Relaxed structures: amorphous Sn44In29Ga14Zn13 oxide

A learned potential made each cell by melting and quenching, and DFT then relaxed it at 0 K.

A cell of the glass, with its volume free (Ga5In11O63Sn17Zn5), relaxed in r2SCAN+rVV10:
101
Lattice="10.8145 0 0 0 10.8145 0 0 0 10.8145" pbc="T T T"
O 7.52 0.852 0.053
Sn 2.794 4.231 0.15
Sn 6.047 7.524 0.103
O 1.023 8.421 0.202
In 4.482 10.487 0.296
O 9.405 3.702 0.427
O 4.328 8.389 0.744
O 9.36 9.852 0.688
Zn 7.956 2.593 1.018
In 0.691 10.38 0.95
O 0.061 1.636 1.135
In 9.127 7.784 1.12
Ga 5.756 4.355 1.197
O 3.092 5.901 1.206
O 2.716 0.041 1.311
O 1.078 4.324 1.272
O 4.171 3.302 1.414
In 1.116 6.595 1.376
O 7.136 8.603 1.486
O 5.713 6.137 1.673
Sn 7.603 10.554 1.815
O 5.632 0.51 1.955
Sn 4.094 7.249 2.392
Sn 0.227 3.021 2.538
O 8.466 1.431 2.594
O 6.526 3.281 2.559
O 2.207 7.91 2.714
O 10.219 6.831 2.753
Sn 4.801 2.07 3.08
O 0.584 9.973 3.141
In 2.77 10.03 3.265
O 9.409 4.011 3.367
O 4.725 8.986 3.371
O 8.604 9.588 3.364
Zn 0.573 8.166 3.862
O 0.286 1.673 3.996
Sn 7.905 2.75 4.031
O 3.459 0.99 4.122
O 1.173 4.112 4.07
O 4.088 6.577 4.317
O 4.292 3.654 4.399
Sn 10.275 5.461 4.547
Ga 7.91 8.423 4.559
O 6.199 1.712 4.7
In 10.069 10.746 4.705
In 2.825 5.105 4.884
O 1.073 6.561 4.924
O 6.492 7.461 5.086
O 7.297 4.232 5.303
Sn 4.682 8.317 5.264
O 8.954 6.862 5.355
O 8.705 1.548 5.484
O 2.916 9.3 5.452
In 0.78 2.547 5.781
O 0.128 8.928 5.802
O 8.381 9.651 5.927
Zn 3.744 0.35 6.047
Sn 5.551 3.312 5.982
O 10.326 4.255 6.244
O 5.616 10.145 6.217
Ga 7.245 0.595 6.307
Zn 1.812 7.837 6.381
O 0.174 0.71 6.565
In 7.109 5.979 6.602
O 4.283 2.092 6.843
O 5.204 5.085 6.866
O 2.509 5.905 6.856
Sn 9.505 8.123 6.986
O 6.89 2.371 7.272
Zn 8.811 3.216 7.314
O 1.878 3.356 7.32
O 4.709 7.785 7.266
O 2.699 0.409 7.815
Ga 0.91 5.018 7.754
O 7.646 7.711 7.76
O 10.694 6.689 7.862
Sn 6.166 9.089 7.916
Sn 0.941 10.343 7.956
O 8.095 4.884 8.109
O 7.32 10.773 8.125
O 1.832 8.571 8.225
Sn 3.961 5.907 8.292
Sn 3.218 2.223 8.525
O 10.016 9.28 8.521
O 9.069 2.008 8.941
O 10.613 4.195 9.006
In 6.546 2.016 9.306
O 3.987 4.024 9.268
O 2.078 5.861 9.406
Ga 0.842 7.458 9.407
O 5.387 6.359 9.501
In 8.931 10.745 9.542
O 0.344 0.454 9.683
O 4.643 1.24 9.68
O 5.955 9.295 9.848
Sn 8.945 5.153 9.882
Sn 10.714 2.496 10.095
O 1.945 2.604 10.09
O 6.775 3.708 10.603
O 10.361 6.482 10.624
O 7.842 6.59 10.754

A cell of the glass, with its volume free (Ga5In11O61Sn16Zn5), relaxed in r2SCAN+rVV10:
98
Lattice="10.7703 0 0 0 10.7703 0 0 0 10.7703" pbc="T T T"
Ga 2.01 6.047 0.146
Sn 7.584 0.144 0.189
In 6.924 6.137 0.187
O 3.108 4.587 0.285
O 9.154 6.499 0.345
Sn 10.166 8.502 0.493
O 5.115 7.339 0.649
O 1.316 7.679 0.652
O 6.303 4.24 0.889
O 8.603 1.718 0.968
O 5.972 1.343 1.251
Sn 10.596 1.269 1.574
O 3.807 9.817 1.561
O 9.592 10.222 1.619
O 1.268 2.832 1.661
Ga 7.337 2.943 1.708
Ga 5.27 8.609 1.931
O 6.873 9.742 1.92
O 8.815 3.954 2.278
Sn 9.271 5.862 2.301
O 7.337 6.656 2.263
O 9.963 7.82 2.495
O 0.486 5.504 2.657
O 1.205 0.231 2.768
Sn 5.982 0.581 3.182
O 3.028 4.424 3.314
In 8.542 9.162 3.32
O 10.355 2.155 3.395
Sn 1.182 3.767 3.447
Zn 0.938 7.229 3.427
Sn 2.921 10.119 3.384
O 7.148 2.215 3.493
O 4.99 9.398 3.715
O 4.105 1.079 3.768
Ga 6.835 6.27 4.039
O 2.399 8.263 4.008
O 8.658 5.535 4.304
In 8.789 3.26 4.426
O 6.171 4.524 4.396
Ga 0.456 0.894 4.54
O 5.023 6.834 4.474
O 7.235 10.517 4.581
Sn 4.232 4.966 4.716
O 7.594 7.874 4.725
O 9.899 10.142 4.723
O 1.685 2.481 5.131
O 10.72 4.199 5.158
O 0.037 7.273 5.237
O 1.979 10.632 5.21
In 5.955 8.786 5.588
Zn 3.147 7.6 5.729
In 3.457 1.597 5.75
O 9.853 1.689 5.816
Zn 6.374 3.343 5.988
O 2.848 5.716 5.996
Sn 9.681 5.832 6.013
In 0.478 9.127 5.995
Sn 8.489 0.186 6.136
O 4.43 3.446 6.164
O 8.193 4.049 6.503
O 4.647 0.301 6.763
O 7.239 1.652 6.766
Sn 0.572 3.039 6.911
O 4.624 8.107 7.031
O 1.989 8.603 7.199
O 7.231 9.626 7.164
O 1.148 1.06 7.516
O 0.069 5.11 7.529
O 8.672 6.732 7.46
Zn 3.507 9.788 7.475
O 9.783 9.878 7.476
In 3.258 5.084 7.893
Zn 6.029 0.681 8.093
Sn 8.029 2.942 8.349
O 2.073 3.463 8.329
O 10.02 2.71 8.374
Sn 8.349 8.45 8.413
Sn 10.491 0.654 8.855
O 5.02 5.331 8.933
O 6.171 2.524 8.976
O 8.465 0.897 9.163
Sn 9.87 5.638 9.243
O 2.709 6.687 9.246
In 4.784 7.577 9.222
O 10.347 7.629 9.201
O 6.845 7.416 9.282
In 1.623 8.473 9.262
O 3.529 9.418 9.416
O 8.222 4.575 9.529
O 6.004 10.457 9.794
O 0.415 9.934 10.091
In 4.938 3.65 10.247
O 3.497 2.07 10.306
O 8.501 9.212 10.292
Sn 1.772 3.163 10.448
O 0.585 4.889 10.396
O 0.454 1.647 10.456
In 4.208 0.22 10.688

A cell of the glass, with its volume free (Ga5In11O63Sn17Zn5), relaxed in r2SCAN+rVV10:
101
Lattice="10.6973 0 0 0 10.6973 0 0 0 10.6973" pbc="T T T"
O 0.205 10.067 0.08
O 3.732 10.375 0.158
O 3.75 7.625 0.441
Sn 5.332 9.009 0.376
Sn 0.156 1.338 0.647
Ga 7.46 0.741 0.658
In 2.621 3.587 0.691
In 2.14 9.174 0.776
Sn 10.245 4.894 0.882
O 8.985 6.493 1.104
Zn 7.185 4.015 1.199
Zn 5.063 6.218 1.221
O 0.894 7.589 1.256
Sn 9.762 8.531 1.277
O 8.303 9.91 1.318
O 0.532 3.198 1.506
O 4.195 2.441 1.606
O 6.276 7.758 1.724
O 5.829 10.507 1.726
O 1.782 0.706 1.834
O 7.084 2.153 1.894
Sn 3.882 0.486 2.095
O 8.74 4.116 2.321
O 9.903 1.166 2.474
O 2.623 4.492 2.608
O 5.784 4.788 2.572
In 2.018 6.558 2.705
O 3.247 9.385 2.737
O 0.177 5.456 2.806
O 4.051 6.857 3.105
In 7.107 9.284 3.059
O 0.379 9.433 3.099
O 8.946 8.108 3.188
Sn 5.184 2.966 3.302
In 8.777 6.013 3.321
Ga 0.701 0.497 3.468
Sn 8.515 2.229 3.483
Sn 1.023 3.714 3.616
O 4.58 1.178 3.899
O 7.796 0.408 4.315
O 1.636 1.88 4.284
Sn 5.33 5.871 4.3
Ga 3.786 8.413 4.31
O 6.927 3.091 4.461
O 5.622 9.059 4.458
O 9.993 3.105 4.609
O 1.747 7.542 4.559
O 7.284 6.021 4.84
Sn 10.562 8.577 4.826
O 4.483 4.09 4.862
O 10.033 6.454 5.063
O 10.475 0.138 5.373
O 1.739 4.482 5.368
In 5.155 0.04 5.612
O 4.425 6.939 5.675
O 3.3 9.673 5.663
O 8.85 8.618 5.91
In 0.57 2.015 6.178
Sn 8.494 10.626 6.204
In 1.224 6.306 6.277
Sn 6.728 3.242 6.484
Ga 3.342 4.09 6.479
Sn 8.654 6.333 6.525
O 5.359 1.834 6.68
O 8.408 1.888 6.774
O 0.858 8.449 6.842
O 2.548 2.46 7.004
O 8.195 4.419 7.129
O 6.662 10.296 7.123
O 5.157 4.568 7.27
Zn 5.462 7.001 7.305
Sn 2.775 9.168 7.521
O 10.308 6.155 7.704
O 2.388 5.284 7.781
O 7.305 6.954 7.792
O 1.387 0.026 8.041
O 0.02 2.898 7.993
O 9.156 10.284 8.142
O 4.073 10.653 8.096
O 3.948 7.704 8.191
Ga 5.704 1.026 8.444
Sn 8.854 2.842 8.648
Zn 0.542 4.674 8.6
Sn 2.752 1.393 8.675
O 6.856 2.706 8.734
Sn 10.696 9.218 8.743
Zn 7.481 9.395 8.747
In 5.312 4.093 9.306
O 1.753 8.411 9.322
O 4.407 2.228 9.387
In 2.797 6.528 9.55
O 6.421 8.129 9.706
O 6.524 0.132 9.874
O 9.182 4.503 9.877
In 7.921 6.582 9.866
O 9.392 8.137 9.875
O 1.652 2.121 10.155
O 9.045 1.692 10.415
O 1.205 5.173 10.417
O 3.907 4.993 10.54
O 6.53 5.197 10.589

A cell of the glass, with its volume free (Ga6In10O61Sn16Zn5), relaxed in r2SCAN+rVV10:
98
Lattice="10.7867 0 0 0 10.7867 0 0 0 10.7867" pbc="T T T"
O 4.489 2.941 0.03
O 2.718 5.588 0.113
O 5.327 8.143 0.153
O 10.586 8.739 0.333
Ga 5.651 1.481 0.354
O 2.758 8.324 0.443
Zn 2.928 3.67 0.853
O 8.327 6.766 0.858
Ga 4.183 9.546 0.948
Sn 1.214 9.835 1.28
O 9.552 3.489 1.469
O 0.238 6.115 1.462
O 8.054 9.473 1.531
Ga 9.821 7.558 1.619
Sn 8.572 0.576 1.726
In 7.704 4.906 1.728
O 6.754 1.664 1.838
O 2.842 10.629 1.939
In 2.242 6.6 2.077
O 10.65 0.182 2.253
O 5.26 9.906 2.376
O 2.077 4.387 2.451
O 3.887 2.191 2.732
O 5.953 4.476 2.735
Sn 10.69 4.55 2.794
O 1.3 8.401 2.764
Zn 6.78 9.017 3
O 3.875 7.014 3.112
O 0.508 2.692 3.499
O 8.864 5.204 3.473
O 6.748 7.176 3.468
O 9.554 8.013 3.461
O 8.783 1.082 3.62
Sn 5.656 2.739 3.586
In 3.944 10.745 3.711
Sn 2.514 3.06 3.94
Sn 10.773 0.861 4.181
O 0.615 5.871 4.169
In 5.162 5.914 4.164
O 5.537 1.052 4.617
Sn 0.526 8.072 4.561
O 2.269 1.117 4.721
Sn 8.306 6.885 4.652
O 7.289 9.774 4.712
O 4.245 3.895 4.813
O 7.26 2.875 5.038
Sn 7.565 0.89 5.218
O 0.554 9.982 5.197
O 6.984 5.575 5.549
O 3.53 9.543 5.482
O 1.653 3.734 5.636
O 9.89 1.52 5.881
O 1.778 7.154 5.884
Ga 0.504 5.603 6.048
O 9.972 7.116 5.997
Ga 7.891 4.11 6.219
O 9.738 4.371 6.308
O 4.404 6.258 6.296
O 7.665 7.874 6.447
Zn 6.411 9.386 6.395
Sn 2.411 0.141 6.524
In 3.322 4.462 6.789
Sn 3.313 7.973 6.858
Sn 0.122 2.866 7.018
O 7.145 0.383 7.069
In 6.294 6.524 7.485
O 1.516 1.58 7.626
Ga 9.159 7.94 7.647
O 5.142 8.518 7.646
O 1.224 4.782 7.672
O 1.907 9.349 7.655
O 3.908 0.517 7.824
O 7.16 4.412 7.902
O 9.599 9.732 8.195
O 4.067 3.32 8.264
O 9.709 2.334 8.563
O 2.782 6.986 8.574
O 10.747 7.401 8.664
Zn 5.36 10.439 8.71
In 8.308 0.689 8.792
O 7.928 7.114 8.871
Sn 0.516 9.267 9.127
O 5.278 5.767 9.211
Sn 5.767 3.742 9.314
In 2.926 1.574 9.379
O 6.526 1.854 9.503
In 1.079 5.828 9.488
Zn 8.423 5.386 9.57
O 7.028 10.02 9.557
O 10.174 4.72 9.802
Sn 3.982 6.963 10.138
O 1.399 10.698 10.179
O 4.442 0.196 10.513
O 1.53 2.781 10.493
Sn 10.301 2.842 10.467
O 7.209 4.318 10.628
In 7.381 8.331 10.602
O 9.256 1.114 10.75

A cell of the glass, with its volume free (Ga5In11O63Sn17Zn5), relaxed in r2SCAN+rVV10:
101
Lattice="10.8021 0 0 0 10.8021 0 0 0 10.8021" pbc="T T T"
O 1.264 10.687 0.171
O 7.908 7.04 0.312
In 6.646 1.735 0.631
O 4.634 2.32 0.553
O 9.506 9.422 0.553
O 9.304 1.403 0.741
O 2.563 7.784 0.68
O 5.502 8.434 0.682
Sn 9.459 3.509 0.982
O 2.127 2.399 1.084
Sn 3.622 3.94 1.309
O 3.664 10.551 1.446
In 9.792 7.426 1.493
O 6.903 10.62 1.484
O 1.909 5.21 1.626
Zn 6.512 6.414 1.559
O 7.618 3.072 1.863
O 9.627 5.352 1.996
O 4.776 5.501 1.988
In 1.751 9.58 2.086
Sn 8.912 10.641 2.096
Sn 5.244 9.531 2.444
In 2.953 6.755 2.52
O 0.062 0.032 2.612
O 0.796 7.667 2.634
O 10.614 3.107 2.732
Ga 1.525 2.397 2.849
O 8.748 8.685 2.846
O 3.54 8.664 3.15
O 3.109 3.425 3.249
O 7.207 5.594 3.257
O 6.225 7.886 3.364
In 7.245 3.626 3.827
Sn 10.309 4.827 3.809
O 8.649 0.478 4.028
O 5.365 10.548 4.114
Ga 5.699 6.193 4.248
O 1.37 1.518 4.443
O 3.788 6.43 4.421
O 1.512 9.593 4.368
Sn 8.087 7.892 4.543
Zn 0.385 7.869 4.629
Sn 10.681 10.763 4.615
O 9.676 6.546 4.685
O 1.251 5.005 4.798
O 6.534 2.096 4.898
O 5.365 4.422 4.987
Sn 3.3 4.475 4.961
O 9.06 3.829 5.058
Sn 6.928 0.203 5.254
In 3.177 8.695 5.279
O 9.75 9.08 5.416
O 6.984 6.566 5.726
O 7.195 9.119 5.895
O 3.441 2.745 6.054
O 1.459 7.671 6.304
O 0.018 0.727 6.442
Sn 1.918 1.533 6.431
Zn 8.262 5.189 6.498
In 5.509 2.868 6.553
O 3.15 5.45 6.718
O 4.528 8.577 6.798
O 2.757 10.548 6.788
O 8.219 0.534 6.886
In 9.456 2.312 6.878
In 0.977 5.682 6.851
O 5.579 0.766 7.041
O 0.725 3.191 7.021
O 7.653 3.326 7.223
Zn 9.261 9.498 7.315
In 6.415 7.752 7.486
O 9.867 5.555 7.658
Ga 4.409 10.233 7.693
Zn 1.475 8.737 7.957
O 5.169 3.975 8.314
O 7.239 5.709 8.293
Ga 7.03 0.542 8.376
Sn 3.883 5.485 8.526
O 8.326 8.079 8.503
O 10.779 9.674 8.528
O 6.061 9.668 8.744
O 1.67 4.98 8.763
Ga 7.014 3.895 8.911
O 2.454 1.893 8.996
O 10.178 1.857 8.965
O 2.5 7.348 8.988
Sn 0.905 3.129 9.08
O 5.112 7.012 9.082
Sn 8.884 6.247 9.338
O 6.72 2.065 9.431
O 3.594 10.165 9.437
O 8.296 10.685 9.547
Sn 10.257 0.084 10.035
Sn 3.967 8.313 10.138
O 8.366 4.343 10.205
O 3.487 5.092 10.436
O 10.566 6.864 10.363
In 7.414 8.984 10.366
Sn 1.556 6.017 10.566
Sn 3.012 0.937 10.736
O 0.245 4.076 10.676

A cell of the glass, with its volume free (Ga5In11O61Sn16Zn5), relaxed in r2SCAN+rVV10:
98
Lattice="10.8489 0 0 0 10.8489 0 0 0 10.8489" pbc="T T T"
Sn 9.684 8.059 0.012
O 10.492 6.234 0.244
O 0.026 9.598 0.303
O 2.41 10.395 0.485
Sn 6.369 7.412 0.558
O 0.123 1.608 0.789
O 7.789 5.987 0.886
Ga 4.22 10.232 0.98
O 5.439 3.337 1.207
O 7.298 1.471 1.519
O 2.353 5.96 1.604
Sn 3.87 4.617 1.729
Sn 0.834 10.836 1.732
O 9.376 4.061 1.756
O 5.045 6.382 1.763
O 9.37 8.04 1.998
O 2.418 3.231 2.199
O 6.694 8.451 2.348
O 4.628 0.677 2.355
In 9.088 2.196 2.51
O 3.754 9.048 2.484
In 9.119 6.028 2.557
O 9.926 0.314 2.883
Sn 5.694 2.324 2.925
In 1.805 7.404 2.887
O 1.066 9.285 3.009
In 8.578 9.513 3.164
Sn 5.059 7.75 3.342
O 0.192 6.173 3.39
O 1.761 0.802 3.498
O 4.564 3.997 3.662
O 7.444 2.479 3.913
Sn 1.848 2.827 3.984
In 3.726 10.65 4.036
O 10.631 3.032 4.266
O 3.342 6.96 4.284
O 8.766 5.332 4.533
O 7.328 10.344 4.534
O 5.998 6.474 4.583
Ga 0.532 10.262 4.61
O 5.138 1.458 4.823
O 9.924 9.135 4.77
O 4.877 9.091 4.987
O 1.905 4.673 5.15
Sn 10.742 5.189 5.058
Ga 7.029 1.183 5.235
In 4.385 5.368 5.444
O 2.253 9.856 5.546
Ga 7.397 5.856 5.615
O 2.377 2.216 5.853
Zn 3.235 8.233 5.921
Ga 10.169 2.251 6.018
O 0.174 0.625 6.055
In 6.623 9.161 6.124
O 8.427 1.797 6.302
O 10.69 6.728 6.342
Zn 4.509 2.325 6.433
Zn 9.65 8.365 6.439
O 7.762 7.416 6.545
O 6.48 4.661 6.605
O 10.724 3.908 6.766
O 6.486 0.325 6.972
O 3.97 4.066 7.016
Sn 1.984 3.926 7.141
O 3.93 6.907 7.065
In 2.028 0.435 7.173
O 3.984 0.945 7.645
O 8.629 9.502 7.632
Sn 8.339 0.557 7.95
O 5.777 8.833 8.099
In 10.539 6.037 8.256
O 1.656 5.465 8.363
O 9.702 1.845 8.477
Zn 7.605 7.795 8.5
O 3.217 9.45 8.521
O 1.964 2.492 8.614
In 6.512 4.641 8.645
Sn 5.212 10.682 8.73
O 0.919 0.094 8.916
O 8.583 5.814 8.93
Sn 4.199 7.643 8.916
O 5.477 2.879 9.049
O 10.761 8.049 9.065
O 7.079 0.487 9.513
Zn 3.666 2.656 9.628
O 5.745 6.442 9.577
Sn 0.345 1.957 9.718
Sn 1.563 9.242 9.781
O 7.75 3.459 9.994
O 10.834 3.963 9.962
O 2.523 7.446 10.078
O 7.826 8.406 10.314
O 4.671 0.799 10.47
In 1.643 5.464 10.545
O 3.325 4.261 10.633
Sn 6.431 2.076 10.68
Sn 9.086 4.706 10.714
O 5.022 8.873 10.692
